Relaxed surfaces of Ir4Sb3Ge (P21/m)

Miller indices refer to the conventional cell with roughly a = 5.6 Å, b = 3.9 Å, c = 13.2 Å, beta = 90.2°. A slab's termination, or an adsorbate's site, needn't be the most stable one. Unless it was free, the lattice is the bulk crystal's, which may come from another functional.

A (001) slab (2 Ge, 8 Ir and 6 Sb atoms), relaxed in RPBE with the first 7 atoms held:
16
Lattice="4.0115 0 0 0 5.6216 0 0 0 26.8126" pbc="T T F"
Sb 3.009 1.48 10.686
Ir 1.003 0.021 11.848
Ir 1.003 2.813 11.985
Sb 3.009 4.315 13.095
Sb 1.003 1.248 14.294
Ir 3.009 2.822 15.307
Ir 3.009 5.618 15.686
Sb 1.003 1.38 7.198
Ir 3.009 2.838 8.442
Ir 3.009 0.04 8.479
Sb 1.003 4.206 9.522
Ge 1.003 4.052 16.274
Ge 3.009 1.52 17.755
Ir 1.003 0.017 18.158
Ir 1.003 2.853 18.387
Sb 3.009 4.416 19.582

A (001) slab (2 Ge, 8 Ir and 6 Sb atoms), relaxed in RPBE with the first 8 atoms held:
16
Lattice="4.0115 0 0 0 5.6216 0 0 0 26.8126" pbc="T T F"
Sb 3.009 4.416 5.981
Ir 1.003 2.853 7.175
Ir 1.003 0.017 7.405
Ge 3.009 1.52 7.808
Ge 1.003 4.052 9.289
Ir 3.009 5.618 9.877
Ir 3.009 2.822 10.256
Sb 1.003 1.248 11.269
Sb 3.009 4.23 12.465
Ir 1.003 2.776 13.65
Ir 1.003 5.577 13.665
Sb 3.009 1.396 14.838
Sb 1.003 4.154 16.049
Ir 3.009 2.756 17.097
Ir 3.009 5.6 17.062
Sb 1.003 1.332 18.347

A (001) slab with H added as an adsorbate (4 Ge, 1 H, 16 Ir and 12 Sb atoms), relaxed in RPBE with the first 16 atoms held:
33
Lattice="4.0115 5.6216 0 -4.0115 5.6216 0 0 0 26.8126" pbc="T T F"
Sb -1.003 4.416 5.981
Sb 3.009 4.416 5.981
Ir 1.003 2.853 7.175
Ir 1.003 8.474 7.175
Ir -3.009 5.639 7.405
Ir 1.003 5.639 7.405
Ge -1.003 1.52 7.808
Ge -1.003 7.142 7.808
Ge 1.003 4.052 9.289
Ge 1.003 9.673 9.289
Ir -1.003 5.618 9.877
Ir 3.009 5.618 9.877
Ir -1.003 2.822 10.256
Ir -1.003 8.444 10.256
Sb -3.009 6.869 11.269
Sb 1.003 6.869 11.269
Sb -1.004 4.218 12.475
Sb 3.009 4.22 12.476
Ir 1.01 2.778 13.665
Ir -3.012 5.579 13.663
Ir 1.006 5.579 13.661
Ir 0.995 8.4 13.669
Sb -1.003 1.415 14.844
Sb -1.003 6.975 14.85
Sb 1.015 4.172 16.041
Sb 0.99 9.794 16.047
Ir 3.006 5.635 17.073
Ir -1.006 8.354 17.086
Ir -1.002 2.781 17.21
Ir -1.002 5.591 17.218
H -0.997 4.181 18.314
Sb -3.016 6.987 18.412
Sb 1.008 6.988 18.411

A (001) slab with H added as an adsorbate (4 Ge, 1 H, 16 Ir and 12 Sb atoms), relaxed in RPBE with the first 16 atoms held:
33
Lattice="4.0115 5.6216 0 -4.0115 5.6216 0 0 0 26.8126" pbc="T T F"
Sb -3.009 7.002 5.948
Sb 1.003 7.002 5.948
Ir -1.003 2.838 7.192
Ir -1.003 5.661 7.229
Ir 3.009 5.661 7.229
Ir -1.003 8.46 7.192
Sb 1.003 4.206 8.272
Sb 1.003 9.827 8.272
Sb -1.003 1.48 9.436
Sb -1.003 7.102 9.436
Ir -3.009 5.643 10.598
Ir 1.003 5.643 10.598
Ir 1.003 2.813 10.735
Ir 1.003 8.434 10.735
Sb -1.003 4.315 11.845
Sb 3.009 4.315 11.845
Sb -3.009 6.944 13.029
Sb 1.003 6.954 13.025
Ir -1.002 2.841 14.089
Ir -1.004 8.462 14.089
Ir -0.994 5.66 14.37
Ir 3 5.66 14.37
Ge 1.003 4.127 15.026
Ge 1.003 9.705 15.032
Ge -0.964 1.563 16.429
Ge -1.042 7.185 16.429
Ir -3.009 5.625 16.919
Ir 1.003 5.698 17.013
Ir 1.003 2.911 17.13
Ir 1.003 8.474 17.239
H 1.003 6.988 18.249
Sb -1.019 4.417 18.385
Sb 3.025 4.417 18.385

A (001) slab with S added as an adsorbate (4 Ge, 16 Ir, 1 S and 12 Sb atoms), relaxed in RPBE with the first 16 atoms held:
33
Lattice="4.0115 5.6216 0 -4.0115 5.6216 0 0 0 26.8126" pbc="T T F"
Sb -1.003 4.416 5.981
Sb 3.009 4.416 5.981
Ir 1.003 2.853 7.175
Ir 1.003 8.474 7.175
Ir -3.009 5.639 7.405
Ir 1.003 5.639 7.405
Ge -1.003 1.52 7.808
Ge -1.003 7.142 7.808
Ge 1.003 4.052 9.289
Ge 1.003 9.673 9.289
Ir -1.003 5.618 9.877
Ir 3.009 5.618 9.877
Ir -1.003 2.822 10.256
Ir -1.003 8.444 10.256
Sb -3.009 6.869 11.269
Sb 1.003 6.869 11.269
Sb -1.003 4.218 12.463
Sb 3.009 4.228 12.481
Ir 0.988 2.762 13.648
Ir 1.018 8.383 13.648
Ir -2.978 5.572 13.662
Ir 0.972 5.572 13.662
Sb -1.003 1.407 14.842
Sb -1.003 7.014 14.909
Sb 0.955 4.113 16.029
Sb 1.051 9.735 16.029
Ir 3.009 5.523 17.054
Ir -1.003 2.694 17.173
Ir -1.003 5.581 17.161
Ir -1.003 8.379 17.304
Sb -3.011 6.891 18.47
Sb 1.006 6.891 18.47
S 3.009 4.261 19.042

A (001) slab with S added as an adsorbate (4 Ge, 16 Ir, 1 S and 12 Sb atoms), relaxed in RPBE with the first 16 atoms held:
33
Lattice="4.0115 5.6216 0 -4.0115 5.6216 0 0 0 26.8126" pbc="T T F"
Sb -3.009 7.002 5.948
Sb 1.003 7.002 5.948
Ir -1.003 2.838 7.192
Ir -1.003 5.661 7.229
Ir 3.009 5.661 7.229
Ir -1.003 8.46 7.192
Sb 1.003 4.206 8.272
Sb 1.003 9.827 8.272
Sb -1.003 1.48 9.436
Sb -1.003 7.102 9.436
Ir -3.009 5.643 10.598
Ir 1.003 5.643 10.598
Ir 1.003 2.813 10.735
Ir 1.003 8.434 10.735
Sb -1.003 4.315 11.845
Sb 3.009 4.315 11.845
Sb -3.007 6.851 13.048
Sb 1.004 6.903 13.015
Ir -1.008 2.815 14.036
Ir -0.995 8.438 14.04
Ir -0.967 5.629 14.388
Ir 2.974 5.627 14.383
Ge 1.002 4.002 15.045
Ge 1.005 9.592 15.144
Ge -0.958 1.621 16.365
Ge -1.033 7.25 16.374
Ir 0.995 5.713 16.837
Ir -3.006 5.624 16.95
Ir 1.007 2.892 17.219
Ir 1.028 8.423 17.469
Sb -1.021 4.504 18.417
Sb 3.029 4.511 18.406
S 1.043 6.732 19.017

A (001) slab with S added as an adsorbate (4 Ge, 16 Ir, 1 S and 12 Sb atoms), relaxed in RPBE with the first 16 atoms held:
33
Lattice="4.0115 5.6216 0 -4.0115 5.6216 0 0 0 26.8126" pbc="T T F"
Sb -1.003 4.416 5.981
Sb 3.009 4.416 5.981
Ir 1.003 2.853 7.175
Ir 1.003 8.474 7.175
Ir -3.009 5.639 7.405
Ir 1.003 5.639 7.405
Ge -1.003 1.52 7.808
Ge -1.003 7.142 7.808
Ge 1.003 4.052 9.289
Ge 1.003 9.673 9.289
Ir -1.003 5.618 9.877
Ir 3.009 5.618 9.877
Ir -1.003 2.822 10.256
Ir -1.003 8.444 10.256
Sb -3.009 6.869 11.269
Sb 1.003 6.869 11.269
Sb -1.002 4.245 12.466
Sb 3.008 4.245 12.466
Ir 1.003 2.769 13.63
Ir 1.003 8.391 13.56
Ir -3.009 5.576 13.727
Ir 1.003 5.601 13.672
Sb -0.991 1.421 14.884
Sb -1.014 7.043 14.884
Sb 1.003 4.203 15.955
Sb 1.003 9.626 16.046
Ir -0.94 5.613 17.14
Ir 2.945 5.613 17.14
Ir -0.891 2.758 17.194
Ir -1.115 8.38 17.194
Sb 1.003 7.007 18.353
S 1.003 2.7 18.724
Sb -3.009 5.828 18.785
